Relaxed structures from a DFT study of these cases:
- the reaction [C4H9S]* + Ru(EtCp)2 → EtCp* + [C4H9S]Ru(EtCp) (Ru(EtCp)2 = bis(ethylcyclopentadienyl)ruthenium) at a full inhibitor layer of butanethiol (bound by BuSH + OH* → C4H9S* + H2O; 3.1 per nm²), less one molecule per cell, on amorphous Ta2O5 with 4.7 OH per nm²
- bis(ethylcyclopentadienyl)ruthenium adsorbed on a full inhibitor layer of butanethiol (bound by BuSH + OH* → C4H9S* + H2O; 3.1 per nm²), less one molecule per cell, on amorphous Ta2O5 with 4.7 OH per nm²
- the reaction O-H* + Ru(EtCp)2 → O-Ru(EtCp)* + EtCpH (Ru(EtCp)2 = bis(ethylcyclopentadienyl)ruthenium) at a full inhibitor layer of butanethiol (bound by BuSH + OH* → C4H9S* + H2O; 3.1 per nm²), less one molecule per cell, on amorphous Ta2O5 with 4.7 OH per nm²
- the reaction [C4H9S]* + Ru(EtCp)2 → EtCp* + [C4H9S]Ru(EtCp) (Ru(EtCp)2 = bis(ethylcyclopentadienyl)ruthenium) at a full inhibitor layer of butanethiol (bound by BuSH + OH* → C4H9S* + H2O; 3.1 per nm²) on amorphous Ta2O5 with 4.7 OH per nm²
- the reaction O-H* + Ru(EtCp)2 → O-Ru(EtCp)* + EtCpH (Ru(EtCp)2 = bis(ethylcyclopentadienyl)ruthenium) at a full inhibitor layer of butanethiol (bound by BuSH + OH* → C4H9S* + H2O; 3.1 per nm²) on amorphous Ta2O5 with 4.7 OH per nm²
- bis(ethylcyclopentadienyl)ruthenium adsorbed on a full inhibitor layer of butanethiol (bound by BuSH + OH* → C4H9S* + H2O; 3.1 per nm²) on amorphous Ta2O5 with 4.7 OH per nm²

They can include metastable forms and reference structures, such as a clean host or a free molecule. Learned potentials proposed many of the starting structures, and made any amorphous part.

A slab (C30H62O62RuS4Ta24), relaxed in r2SCAN+rVV10 with the first 49 atoms held:
183
Lattice="11.1278 0 0 -0.443 11.4116 0 0 0 32.5" pbc="T T F"
H 3.724 9.519 6
H 2.882 7.387 6.176
O 2.842 9.295 6.318
O 2.924 6.495 6.567
H 0.595 9.244 6.573
H 1.854 0.684 7.546
O 0.745 9.534 7.479
H 6.773 5.905 7.679
O 9.882 7.999 7.74
O 7.698 6.181 7.752
O 4.599 10.291 7.785
O 2.536 0.328 8.125
O 4.84 5.154 8.054
Ta 2.679 9.712 8.248
Ta 3.183 6.081 8.387
O 7.596 0.341 8.471
O 9.711 10.951 8.577
H 5.228 4.593 8.747
O 1.61 5.16 8.701
O 10.525 2.332 8.774
O 10.202 5.142 8.752
Ta 9.133 6.652 8.841
O 3.209 7.957 8.753
Ta 5.841 0.005 9.033
O 1.934 2.64 8.963
Ta 10.502 9.309 9.037
O 4.866 1.625 9.154
Ta 9.224 1.087 9.33
Ta 0.371 3.85 9.551
O 7.918 2.576 9.663
O 1.227 9.525 9.707
Ta 3.028 1.444 9.814
O 8.508 8.423 9.819
O 3.427 10.754 9.916
O -0.254 7.551 10.129
O 3.652 5.793 10.381
O 8.093 5.995 10.474
O 5.946 4.169 10.618
O 5.814 10.594 10.649
Ta 7.89 4.029 10.814
O 9.86 3.814 10.904
O 9.649 0.663 11.041
O 5.704 8.032 10.97
O 10.435 9.963 11.014
O 1.763 1.004 11.234
O 3.557 2.826 11.165
O 1.224 3.877 11.188
Ta 7.494 7.897 11.373
O 2.809 8.551 11.393
Ta 4.313 4.609 11.554
Ta 0.803 8.424 11.563
Ta 4.368 9.513 11.558
Ta -0.222 11.394 12.234
O 1.302 6.815 12.513
O 7.64 9.389 12.512
O 3.777 11.157 12.519
O -0.046 2.025 12.581
O 7.995 3.504 12.588
Ta 1.948 2.721 12.712
O 10.208 8.058 12.702
O 1.01 9.979 12.717
O 2.905 4.609 12.948
O 5.352 5.542 12.869
Ta 10.001 3.567 13.003
O 9.954 5.398 13.015
O 7.696 6.793 12.991
O 4.857 8.946 13.292
O 3.589 2.27 13.631
O 9.69 10.983 13.644
O 1.634 0.868 13.782
O 0.784 3.924 13.855
Ta 3.491 0.377 14.074
Ta 1.7 5.797 14.103
Ta 9.618 7.02 14.089
Ta 8.125 10.174 14.222
O 7.457 0.292 14.31
Ta 6.491 5.901 14.306
O 3.003 7.162 14.548
O 9.372 3.118 14.785
O 0.106 6.615 14.941
Ta 4.15 8.533 15.05
O 8.639 8.452 14.965
O 3.034 10.052 15.017
O 6.288 4.215 15.183
O 8.32 5.656 15.162
O 4.931 0.812 15.334
O 5.649 7.152 15.296
O 6.093 9.718 15.501
Ta 8.001 3.775 15.894
Ta 6.599 0.438 16.085
H 2.856 2.144 16.143
H 0.69 3.425 16.171
S 2.519 5.023 16.272
H 6.376 9.178 16.252
O 7.301 2.145 16.561
S 8.603 10.994 16.629
H 0.817 0.897 16.822
C 1.502 3.625 16.872
H 10.313 8.539 16.996
C 2.352 2.385 17.086
H 2.617 11.12 17.108
H 4.927 6.275 17.419
H 7.927 8.799 17.429
S 3.95 8.482 17.509
C 1.548 1.191 17.586
H 3.163 2.618 17.786
H 1.054 3.951 17.816
C 8.608 9.58 17.785
O 5.581 11.194 17.76
C 10.008 9.009 17.936
C 2.443 0.017 17.953
S 8.573 4.675 17.996
H 5.082 10.372 17.96
H 10.712 9.828 18.105
H 0.528 6.778 18.171
C 4.882 7.048 18.185
H 1.429 10.55 18.26
H 9.666 1.919 18.407
H 5.901 7.38 18.403
H 0.96 1.494 18.46
H 8.225 9.961 18.734
H 3.112 0.271 18.776
H 7.379 2.82 18.983
H 9.318 7.251 18.968
H 3.214 6.111 19.113
C 0.339 7.314 19.106
C 10.108 8.002 19.076
C 8.297 3.35 19.24
H 1.148 8.04 19.228
H 4.879 1.599 19.316
H 5.311 4.66 19.344
C 9.471 2.401 19.371
C 4.189 6.5 19.422
H 10.373 2.966 19.632
H 10.214 11.316 19.705
H 0.408 6.598 19.928
H 2.374 2.374 20.006
H 9.921 8.515 20.028
H 8.319 0.753 20.116
C 5.006 5.398 20.096
H 3.995 7.303 20.142
H 3.569 9.646 20.104
H 8.124 3.89 20.173
H 6.976 6.346 20.187
H 5.863 8.96 20.229
C 4.554 1.93 20.292
C 9.196 1.333 20.425
H 6.184 10.676 20.464
C 10.382 0.403 20.638
C 3.232 2.333 20.659
H 4.357 4.861 20.792
C 6.225 5.911 20.852
C 6.3 9.689 20.916
H 1.111 10.36 20.891
H 0.134 0.954 20.984
H 7.364 9.46 21.002
C 3.294 9.933 21.109
H 8.932 1.815 21.373
H 6.704 5.104 21.411
H 9.716 11.044 21.379
H 6.433 1.795 21.496
C 5.38 2.033 21.453
C 1.985 10.319 21.523
H 5.934 6.679 21.573
Ru 3.798 0.58 21.819
C 3.248 2.676 22.046
C 4.172 10.012 22.239
C 5.621 9.639 22.278
C 4.578 2.494 22.547
H 2.406 3.027 22.624
H 5.714 8.629 22.696
C 2.038 10.64 22.914
H 6.138 10.303 22.978
C 3.384 10.448 23.355
H 1.208 10.964 23.523
H 7.122 2.205 23.75
C 5.046 2.826 23.929
H 5.292 3.896 23.965
H 6.034 0.95 24.343
C 6.254 2.018 24.386
H 3.748 10.595 24.361
H 4.215 2.682 24.625
H 6.533 2.275 25.408

A slab (C30H62O62RuS4Ta24), relaxed in r2SCAN+rVV10 with the first 49 atoms held:
183
Lattice="11.1278 0 0 -0.443 11.4116 0 0 0 32.5" pbc="T T F"
H 3.724 9.519 6
H 2.882 7.387 6.176
O 2.842 9.295 6.318
O 2.924 6.495 6.567
H 0.595 9.244 6.573
H 1.854 0.684 7.546
O 0.745 9.534 7.479
H 6.773 5.905 7.679
O 9.882 7.999 7.74
O 7.698 6.181 7.752
O 4.599 10.291 7.785
O 2.536 0.328 8.125
O 4.84 5.154 8.054
Ta 2.679 9.712 8.248
Ta 3.183 6.081 8.387
O 7.596 0.341 8.471
O 9.711 10.951 8.577
H 5.228 4.593 8.747
O 1.61 5.16 8.701
O 10.525 2.332 8.774
O 10.202 5.142 8.752
Ta 9.133 6.652 8.841
O 3.209 7.957 8.753
Ta 5.841 0.005 9.033
O 1.934 2.64 8.963
Ta 10.502 9.309 9.037
O 4.866 1.625 9.154
Ta 9.224 1.087 9.33
Ta 0.371 3.85 9.551
O 7.918 2.576 9.663
O 1.227 9.525 9.707
Ta 3.028 1.444 9.814
O 8.508 8.423 9.819
O 3.427 10.754 9.916
O -0.254 7.551 10.129
O 3.652 5.793 10.381
O 8.093 5.995 10.474
O 5.946 4.169 10.618
O 5.814 10.594 10.649
Ta 7.89 4.029 10.814
O 9.86 3.814 10.904
O 9.649 0.663 11.041
O 5.704 8.032 10.97
O 10.435 9.963 11.014
O 1.763 1.004 11.234
O 3.557 2.826 11.165
O 1.224 3.877 11.188
Ta 7.494 7.897 11.373
O 2.809 8.551 11.393
Ta 4.313 4.609 11.554
Ta 0.803 8.423 11.563
Ta 4.368 9.513 11.557
Ta -0.222 11.394 12.234
O 1.3 6.814 12.511
O 7.64 9.389 12.51
O 3.776 11.158 12.519
O -0.046 2.025 12.582
O 7.994 3.502 12.588
Ta 1.948 2.72 12.712
O 10.206 8.058 12.699
O 1.009 9.978 12.717
O 2.906 4.609 12.948
O 5.352 5.542 12.869
Ta 9.999 3.567 13.003
O 9.95 5.398 13.016
O 7.694 6.794 12.991
O 4.857 8.949 13.291
O 3.584 2.271 13.641
O 9.689 10.984 13.642
O 1.634 0.866 13.782
O 0.783 3.927 13.85
Ta 3.491 0.374 14.076
Ta 1.699 5.796 14.102
Ta 9.617 7.021 14.088
Ta 8.124 10.175 14.221
O 7.454 0.292 14.308
Ta 6.49 5.901 14.306
O 3.001 7.162 14.546
O 9.372 3.123 14.787
O 0.106 6.62 14.938
Ta 4.148 8.533 15.047
O 8.638 8.454 14.964
O 3.032 10.054 15.025
O 6.288 4.213 15.181
O 8.319 5.658 15.165
O 4.932 0.81 15.335
O 5.647 7.152 15.294
O 6.096 9.717 15.5
Ta 8 3.777 15.897
Ta 6.602 0.437 16.086
H 0.786 3.315 16.08
H 6.379 9.174 16.25
H 3.074 2.223 16.349
S 2.503 5.021 16.276
O 7.303 2.145 16.56
S 8.612 11.001 16.623
H 1.015 0.855 16.678
C 1.509 3.595 16.848
H 10.336 8.566 16.966
C 2.404 2.418 17.194
H 2.848 11.235 17.223
H 4.841 6.211 17.432
H 7.948 8.801 17.41
C 1.616 1.16 17.544
S 3.952 8.458 17.499
H 0.948 3.931 17.726
C 8.626 9.581 17.772
O 5.59 11.188 17.759
C 10.027 9.01 17.917
C 2.535 0.029 17.982
H 3.067 2.692 18.024
S 8.548 4.679 18.006
H 5.099 10.363 17.962
H 0.464 6.703 18.069
H 10.731 9.823 18.114
C 4.881 7.016 18.164
H 1.551 10.508 18.152
H 0.896 1.386 18.338
H 5.926 7.314 18.297
H 9.618 1.932 18.403
H 8.24 9.953 18.724
H 3.058 0.28 18.907
H 9.295 7.249 18.912
H 7.33 2.835 18.98
C 0.318 7.233 19.016
C 10.113 7.968 19.028
H 1.156 7.926 19.128
C 8.25 3.355 19.248
H 3.277 6.159 19.29
C 9.412 2.389 19.377
C 4.272 6.573 19.483
H 5.221 4.638 19.607
H 10.112 11.286 19.643
H 10.316 2.935 19.67
H 0.38 6.503 19.827
H 9.956 8.46 19.996
H 5.69 9.079 20.035
H 3.307 9.624 19.953
H 8.214 0.746 20.053
H 4.8 1.685 20.082
H 4.124 7.436 20.138
H 2.132 2.101 20.173
H 8.076 3.893 20.183
C 5.14 5.551 20.209
H 6.158 5.95 20.302
C 9.101 1.294 20.392
H 5.782 10.758 20.547
C 10.262 0.332 20.592
C 6.008 9.734 20.849
H 0.775 9.967 20.762
H 0.016 0.837 20.993
C 4.206 1.818 20.977
C 2.795 2.037 21.023
H 7.091 9.631 20.952
C 2.984 9.701 20.98
H 9.557 10.941 21.286
H 8.831 1.751 21.351
C 1.636 9.883 21.409
H 3.591 4.771 21.512
C 4.58 5.227 21.587
Ru 3.28 0.175 22.057
H 6.633 0.953 22.068
H 5.217 4.529 22.131
C 3.828 9.638 22.136
H 4.482 6.136 22.186
C 5.303 9.379 22.153
C 4.709 1.805 22.32
C 2.414 2.154 22.394
H 5.474 8.318 22.375
H 6.649 2.64 22.522
C 6.145 1.683 22.719
H 1.414 2.326 22.764
C 1.63 9.94 22.835
H 5.751 9.934 22.983
C 3.59 2.014 23.19
C 2.98 9.792 23.282
H 0.763 10.072 23.464
C 6.352 1.3 24.178
H 3.628 2.057 24.268
H 3.31 9.786 24.311
H 5.809 0.383 24.416
H 7.41 1.14 24.393
H 5.993 2.083 24.849

A slab (C30H62O62RuS4Ta24), relaxed in r2SCAN+rVV10 with the first 49 atoms held:
183
Lattice="11.1278 0 0 -0.443 11.4116 0 0 0 32.5" pbc="T T F"
H 3.724 9.519 6
H 2.882 7.387 6.176
O 2.842 9.295 6.318
O 2.924 6.495 6.567
H 0.595 9.244 6.573
H 1.854 0.684 7.546
O 0.745 9.534 7.479
H 6.773 5.905 7.679
O 9.882 7.999 7.74
O 7.698 6.181 7.752
O 4.599 10.291 7.785
O 2.536 0.328 8.125
O 4.84 5.154 8.054
Ta 2.679 9.712 8.248
Ta 3.183 6.081 8.387
O 7.596 0.341 8.471
O 9.711 10.951 8.577
H 5.228 4.593 8.747
O 1.61 5.16 8.701
O 10.525 2.332 8.774
O 10.202 5.142 8.752
Ta 9.133 6.652 8.841
O 3.209 7.957 8.753
Ta 5.841 0.005 9.033
O 1.934 2.64 8.963
Ta 10.502 9.309 9.037
O 4.866 1.625 9.154
Ta 9.224 1.087 9.33
Ta 0.371 3.85 9.551
O 7.918 2.576 9.663
O 1.227 9.525 9.707
Ta 3.028 1.444 9.814
O 8.508 8.423 9.819
O 3.427 10.754 9.916
O -0.254 7.551 10.129
O 3.652 5.793 10.381
O 8.093 5.995 10.474
O 5.946 4.169 10.618
O 5.814 10.594 10.649
Ta 7.89 4.029 10.814
O 9.86 3.814 10.904
O 9.649 0.663 11.041
O 5.704 8.032 10.97
O 10.435 9.963 11.014
O 1.763 1.004 11.234
O 3.557 2.826 11.165
O 1.224 3.877 11.188
Ta 7.494 7.897 11.373
O 2.809 8.551 11.393
Ta 4.314 4.609 11.554
Ta 0.803 8.424 11.564
Ta 4.368 9.512 11.56
Ta -0.221 11.394 12.233
O 1.303 6.816 12.513
O 7.641 9.389 12.512
O 3.777 11.156 12.522
O -0.045 2.024 12.581
O 7.995 3.504 12.588
Ta 1.949 2.72 12.712
O 10.208 8.059 12.7
O 1.011 9.979 12.717
O 2.907 4.61 12.949
O 5.354 5.54 12.869
Ta 10.002 3.568 13.001
O 9.951 5.399 13.016
O 7.696 6.795 12.991
O 4.852 8.944 13.295
O 3.588 2.271 13.636
O 9.693 10.983 13.644
O 1.636 0.867 13.779
O 0.783 3.927 13.846
Ta 3.492 0.375 14.078
Ta 1.703 5.798 14.104
Ta 9.62 7.021 14.089
Ta 8.128 10.173 14.221
O 7.459 0.292 14.305
Ta 6.492 5.9 14.305
O 3.002 7.161 14.56
O 9.374 3.119 14.784
O 0.108 6.622 14.939
O 8.643 8.455 14.967
O 3.035 10.055 15.028
Ta 4.15 8.535 15.055
O 6.291 4.216 15.186
O 8.322 5.658 15.166
O 4.937 0.812 15.332
O 5.651 7.152 15.293
O 6.099 9.717 15.499
Ta 8.006 3.777 15.895
Ta 6.607 0.438 16.08
H 0.722 3.353 16.075
H 3.011 2.215 16.227
S 2.489 5.006 16.277
H 6.38 9.176 16.25
H 1 0.82 16.48
O 7.305 2.146 16.557
S 8.612 11.003 16.622
C 1.479 3.581 16.826
H 10.362 8.608 17.007
C 2.357 2.371 17.093
H 2.923 11.329 17.272
C 1.554 1.106 17.383
H 4.902 6.244 17.394
H 7.954 8.803 17.416
S 3.969 8.47 17.515
H 0.961 3.894 17.738
C 8.618 9.592 17.782
H 1.52 10.4 17.755
O 5.594 11.192 17.756
H 3.039 2.595 17.921
C 2.002 11.373 17.856
S 8.58 4.66 18.004
C 10.023 9.04 17.954
H 5.116 10.362 17.971
H 0.79 1.32 18.139
H 0.56 6.816 18.154
C 4.862 7.003 18.174
H 10.708 9.863 18.175
H 9.664 1.896 18.412
H 5.884 7.309 18.415
H 8.216 9.969 18.725
H 2.736 0.087 18.902
H 9.328 7.24 18.905
H 7.381 2.801 18.979
H 3.156 6.089 19.053
C 0.344 7.32 19.101
C 10.106 7.994 19.06
H 4.687 1.455 19.239
C 8.298 3.329 19.243
H 5.225 4.588 19.292
H 1.142 8.05 19.267
C 9.471 2.379 19.376
C 4.134 6.447 19.388
H 10.374 2.945 19.635
H 10.24 11.311 19.736
H 0.401 6.578 19.9
H 9.889 8.472 20.024
H 8.328 0.723 20.119
H 2.21 2.211 20.053
C 4.911 5.311 20.054
H 3.948 7.238 20.122
H 3.522 9.538 20.132
C 4.413 1.81 20.222
H 8.121 3.867 20.176
H 6.889 6.232 20.227
H 5.842 8.894 20.198
C 9.197 1.314 20.433
H 6.155 10.616 20.407
C 10.39 0.398 20.664
C 3.107 2.203 20.656
H 4.234 4.768 20.717
C 6.116 5.784 20.858
H 7.357 9.417 20.93
C 6.289 9.635 20.866
H 0.132 0.956 21.023
H 1.076 10.228 20.989
C 3.274 9.833 21.142
H 6.358 1.718 21.325
C 5.302 1.948 21.334
H 8.918 1.799 21.377
H 6.57 4.953 21.403
H 9.721 11.037 21.402
H 5.814 6.533 21.596
C 1.971 10.207 21.594
Ru 3.764 0.488 21.811
C 3.196 2.574 22.035
C 5.644 9.593 22.245
C 4.189 9.948 22.242
C 4.555 2.42 22.464
H 2.38 2.917 22.656
H 5.759 8.588 22.67
H 6.172 10.269 22.924
C 2.066 10.559 22.976
C 3.431 10.397 23.375
H 7.173 2.225 23.511
H 1.254 10.892 23.605
C 5.097 2.791 23.809
H 5.313 3.867 23.81
H 6.164 0.951 24.197
C 6.353 2.026 24.205
H 3.83 10.58 24.363
H 4.314 2.638 24.558
H 6.689 2.313 25.202

A slab (C16H44O62S4Ta24), relaxed in r2SCAN+rVV10 with the first 49 atoms held:
150
Lattice="11.1278 0 0 -0.443 11.4116 0 0 0 30" pbc="T T F"
H 3.724 9.519 6
H 2.882 7.387 6.176
O 2.842 9.295 6.318
O 2.924 6.495 6.567
H 0.595 9.244 6.573
H 1.854 0.684 7.546
O 0.745 9.534 7.479
H 6.773 5.905 7.679
O 9.882 7.999 7.74
O 7.698 6.181 7.752
O 4.599 10.291 7.785
O 2.536 0.328 8.125
O 4.84 5.154 8.054
Ta 2.679 9.712 8.248
Ta 3.183 6.081 8.387
O 7.596 0.341 8.471
O 9.711 10.951 8.577
H 5.228 4.593 8.747
O 1.61 5.16 8.701
O 10.525 2.332 8.774
O 10.202 5.142 8.752
Ta 9.133 6.652 8.841
O 3.209 7.957 8.753
Ta 5.841 0.005 9.033
O 1.934 2.64 8.963
Ta 10.502 9.309 9.037
O 4.866 1.625 9.154
Ta 9.224 1.087 9.33
Ta 0.371 3.85 9.551
O 7.918 2.576 9.663
O 1.227 9.525 9.707
Ta 3.028 1.444 9.814
O 8.508 8.423 9.819
O 3.427 10.754 9.916
O -0.254 7.551 10.129
O 3.652 5.793 10.381
O 8.093 5.995 10.474
O 5.946 4.169 10.618
O 5.814 10.594 10.649
Ta 7.89 4.029 10.814
O 9.86 3.814 10.904
O 9.649 0.663 11.041
O 5.704 8.032 10.97
O 10.435 9.963 11.014
O 1.763 1.004 11.234
O 3.557 2.826 11.165
O 1.224 3.877 11.188
Ta 7.494 7.897 11.373
O 2.809 8.551 11.393
Ta 4.314 4.611 11.554
Ta 0.804 8.425 11.563
Ta 4.368 9.514 11.56
Ta -0.222 11.395 12.232
O 1.302 6.812 12.507
O 7.642 9.39 12.505
O 3.776 11.158 12.522
O -0.044 2.025 12.582
O 7.995 3.502 12.588
Ta 1.949 2.721 12.712
O 10.212 8.059 12.705
O 1.011 9.979 12.717
O 2.905 4.61 12.943
O 5.351 5.548 12.868
Ta 10.002 3.568 13.001
O 9.947 5.4 13.015
O 7.694 6.796 12.993
O 4.851 8.95 13.297
O 3.584 2.273 13.646
O 9.688 10.987 13.637
O 1.635 0.867 13.784
O 0.783 3.928 13.85
Ta 3.491 0.376 14.078
Ta 1.698 5.797 14.1
Ta 9.617 7.021 14.089
Ta 8.123 10.178 14.216
O 7.445 0.287 14.3
Ta 6.486 5.906 14.307
O 2.99 7.177 14.55
O 9.375 3.124 14.784
O 0.105 6.61 14.943
O 8.636 8.455 14.959
O 3.028 10.064 15.042
Ta 4.143 8.538 15.056
O 6.286 4.214 15.172
O 8.316 5.661 15.169
O 4.927 0.812 15.346
O 5.635 7.15 15.3
O 6.104 9.714 15.499
Ta 7.998 3.776 15.887
Ta 6.599 0.431 16.084
H 0.876 3.255 16.09
S 2.554 5.005 16.244
H 6.385 9.17 16.249
H 3.077 2.131 16.49
O 7.302 2.141 16.543
S 8.628 11.012 16.607
C 1.562 3.6 16.866
H 10.393 8.611 16.875
H 0.942 0.945 17.198
C 2.462 2.469 17.332
H 4.963 6.308 17.431
H 8.008 8.797 17.376
S 3.944 8.498 17.511
H 2.664 11.144 17.491
H 0.959 3.983 17.696
C 8.683 9.579 17.737
C 10.092 9.018 17.844
O 5.608 11.175 17.76
C 1.679 1.304 17.927
H 0.578 6.749 17.921
H 5.093 10.359 17.95
S 8.537 4.643 18.012
H 3.175 2.85 18.074
H -0.331 9.826 18.064
C 4.852 7.061 18.209
C 2.591 0.163 18.352
H 9.634 1.911 18.373
H 5.844 7.406 18.508
H 8.316 9.93 18.704
H 1.106 1.665 18.787
H 9.381 7.208 18.753
H 1.597 10.765 18.835
H 7.307 2.777 18.928
C 0.4 7.222 18.891
C 10.183 7.935 18.912
H 3.125 6.108 19.001
H 3.357 0.509 19.05
H 1.222 7.921 19.061
C 8.221 3.292 19.222
H 5.148 4.608 19.325
C 9.383 2.327 19.354
C 4.08 6.479 19.382
H 10.168 11.272 19.621
H 10.268 2.869 19.704
H 0.452 6.446 19.659
H 8.207 0.618 19.895
H 10.006 8.384 19.896
C 4.842 5.348 20.074
H 3.852 7.266 20.11
H 8.034 3.811 20.163
H 6.839 6.218 20.212
C 9.045 1.189 20.312
C 10.234 0.271 20.56
H 4.153 4.832 20.75
C 6.055 5.825 20.864
H 11.058 0.813 21.031
H 9.525 10.848 21.211
H 8.692 1.601 21.264
H 6.491 5.013 21.449
H 5.774 6.618 21.563

A slab (C16H44O62S4Ta24), relaxed in r2SCAN+rVV10 with the first 49 atoms held:
150
Lattice="11.1278 0 0 -0.443 11.4116 0 0 0 30" pbc="T T F"
H 3.724 9.519 6
H 2.882 7.387 6.176
O 2.842 9.295 6.318
O 2.924 6.495 6.567
H 0.595 9.244 6.573
H 1.854 0.684 7.546
O 0.745 9.534 7.479
H 6.773 5.905 7.679
O 9.882 7.999 7.74
O 7.698 6.181 7.752
O 4.599 10.291 7.785
O 2.536 0.328 8.125
O 4.84 5.154 8.054
Ta 2.679 9.712 8.248
Ta 3.183 6.081 8.387
O 7.596 0.341 8.471
O 9.711 10.951 8.577
H 5.228 4.593 8.747
O 1.61 5.16 8.701
O 10.525 2.332 8.774
O 10.202 5.142 8.752
Ta 9.133 6.652 8.841
O 3.209 7.957 8.753
Ta 5.841 0.005 9.033
O 1.934 2.64 8.963
Ta 10.502 9.309 9.037
O 4.866 1.625 9.154
Ta 9.224 1.087 9.33
Ta 0.371 3.85 9.551
O 7.918 2.576 9.663
O 1.227 9.525 9.707
Ta 3.028 1.444 9.814
O 8.508 8.423 9.819
O 3.427 10.754 9.916
O -0.254 7.551 10.129
O 3.652 5.793 10.381
O 8.093 5.995 10.474
O 5.946 4.169 10.618
O 5.814 10.594 10.649
Ta 7.89 4.029 10.814
O 9.86 3.814 10.904
O 9.649 0.663 11.041
O 5.704 8.032 10.97
O 10.435 9.963 11.014
O 1.763 1.004 11.234
O 3.557 2.826 11.165
O 1.224 3.877 11.188
Ta 7.494 7.897 11.373
O 2.809 8.551 11.393
Ta 4.315 4.611 11.556
Ta 0.803 8.421 11.564
Ta 4.367 9.515 11.564
Ta -0.224 11.391 12.236
O 1.312 6.813 12.514
O 7.637 9.39 12.508
O 3.785 11.158 12.537
O -0.04 2.023 12.578
O 7.995 3.509 12.587
Ta 1.951 2.715 12.704
O 10.215 8.055 12.703
O 1.007 9.974 12.72
O 2.904 4.611 12.94
O 5.362 5.519 12.883
Ta 10.007 3.571 12.987
O 9.947 5.401 13.025
O 7.7 6.798 12.997
O 4.834 8.934 13.3
O 9.674 10.99 13.629
O 3.578 2.277 13.651
O 1.637 0.861 13.779
O 0.778 3.931 13.834
Ta 3.493 0.379 14.092
Ta 1.696 5.79 14.104
Ta 9.621 7.028 14.098
Ta 8.108 10.184 14.218
O 7.425 0.297 14.289
Ta 6.497 5.899 14.319
O 2.979 7.159 14.607
O 9.368 3.091 14.761
O 0.113 6.619 14.946
O 8.648 8.47 14.966
Ta 4.14 8.532 15.065
O 3.035 10.063 15.051
O 6.31 4.249 15.249
O 8.332 5.67 15.182
O 5.651 7.165 15.287
O 4.904 0.829 15.377
O 6.119 9.727 15.491
H 1.481 2.77 15.708
Ta 8.055 3.777 15.9
Ta 6.601 0.452 16.077
S 2.535 4.888 16.226
H 6.39 9.181 16.243
O 7.299 2.157 16.538
C 1.676 3.324 16.626
S 8.643 11.064 16.587
H 1.945 0.559 16.726
H 10.481 8.823 16.93
H 0.701 3.579 17.054
H 3.52 2.397 17.224
H 4.813 6.226 17.308
H 8.029 8.864 17.38
S 3.997 8.486 17.526
C 2.486 2.465 17.582
C 1.899 1.061 17.703
C 8.682 9.66 17.749
O 5.641 11.171 17.753
H 0.828 1.127 17.932
H 0.658 6.891 17.917
C 10.093 9.119 17.91
H 9.629 2.147 18.038
S 8.925 4.48 17.969
H 5.183 10.325 17.951
C 4.809 6.946 18.123
H -0.377 9.914 18.276
H 5.844 7.183 18.386
H 3.69 0.19 18.54
H 9.377 7.195 18.532
H 2.531 2.938 18.57
C 2.619 0.222 18.747
H 8.278 10.024 18.696
C 9.276 2.86 18.787
H 1.814 10.604 18.765
H 4.653 4.353 18.858
C 0.364 7.257 18.904
C 10.125 7.925 18.857
H 3.014 6.213 19.014
H 8.33 2.487 19.184
H 1.136 7.957 19.236
C 4.058 6.362 19.305
H 0.12 3.413 19.436
H 0.366 6.406 19.589
H 2.488 0.647 19.746
C 4.655 5.023 19.726
H 10.882 0.971 19.922
C 10.314 3.048 19.879
H 9.824 8.247 19.861
H 5.705 5.155 20.01
H 4.06 7.063 20.147
C 10.573 1.746 20.632
H 9.978 3.821 20.579
H 2.826 4.27 20.603
C 3.879 4.386 20.871
H 9.637 1.397 21.081
H 4.271 3.399 21.125
H 1.454 2.247 21.276
C 0.508 1.912 21.709
H 3.921 5.006 21.77
H 0.695 0.974 22.234
H 0.204 2.657 22.448
